Relaxed structures: Fm-3m BaTe(100) on P63mc CdSe(10-10)

6 cells of BaTe(100) on 5 of CdSe(10-10), with [001] along [0001]; the film is strained by +2.8% and +0.4% in the plane and −0.2% along its normal. The learned potential PET-MAD placed the film on the substrate, for up to three pairs of terminations. DFT then relaxed up to 6 Å on each side of the interface, with the rest of the substrate held and the rest of the film rigid, and the same atoms of each slab alone.

The strained slab of Fm-3m BaTe(100) alone (36 Ba and 36 Te atoms), relaxed in r2SCAN+rVV10:
72
Lattice="0 7.0487 0 -21.6423 0 0 0 0 30.72" pbc="T T F"
Te -18.047 2.759 6.631
Te -10.835 2.759 6.634
Te -3.62 2.757 6.633
Te -14.44 6.281 6.629
Te -7.228 6.282 6.633
Te -0.013 6.282 6.633
Ba -14.44 2.753 6.715
Ba -7.228 2.754 6.715
Ba -0.016 2.755 6.714
Ba -18.051 6.28 6.713
Ba -10.838 6.282 6.716
Ba -3.622 6.279 6.714
Ba -18.052 2.756 10.098
Te -14.447 2.759 10.125
Ba -10.84 2.755 10.1
Te -7.231 2.757 10.122
Ba -3.624 2.754 10.1
Te -0.017 2.757 10.122
Te -18.051 6.282 10.12
Ba -14.445 6.277 10.096
Te -10.838 6.281 10.122
Ba -7.233 6.28 10.098
Te -3.624 6.281 10.122
Ba -0.017 6.277 10.098
Te -18.053 2.755 13.612
Ba -14.446 2.755 13.612
Te -10.839 2.755 13.612
Ba -7.232 2.755 13.612
Te -3.625 2.755 13.612
Ba -0.018 2.755 13.612
Ba -18.053 6.279 13.612
Te -14.446 6.279 13.612
Ba -10.839 6.279 13.612
Te -7.232 6.279 13.612
Ba -3.625 6.279 13.612
Te -0.018 6.279 13.612
Ba -18.053 2.755 17.116
Te -14.446 2.755 17.116
Ba -10.839 2.755 17.116
Te -7.232 2.755 17.116
Ba -3.625 2.755 17.116
Te -0.018 2.755 17.116
Te -18.053 6.279 17.116
Ba -14.446 6.279 17.116
Te -10.839 6.279 17.116
Ba -7.232 6.279 17.116
Te -3.625 6.279 17.116
Ba -0.018 6.279 17.116
Te -18.053 2.759 20.604
Ba -14.441 2.758 20.627
Te -10.839 2.759 20.604
Ba -7.227 2.758 20.627
Te -3.625 2.759 20.604
Ba -0.013 2.758 20.627
Ba -18.048 6.282 20.627
Te -14.446 6.283 20.604
Ba -10.834 6.282 20.627
Te -7.232 6.283 20.604
Ba -3.62 6.282 20.627
Te -0.018 6.283 20.604
Ba -18.049 2.756 24.01
Ba -10.835 2.756 24.01
Ba -3.621 2.756 24.01
Ba -14.443 6.281 24.01
Ba -7.228 6.281 24.01
Ba -0.014 6.281 24.01
Te -14.442 2.758 24.091
Te -7.227 2.758 24.091
Te -0.013 2.758 24.091
Te -18.049 6.283 24.091
Te -10.835 6.283 24.091
Te -3.62 6.283 24.091
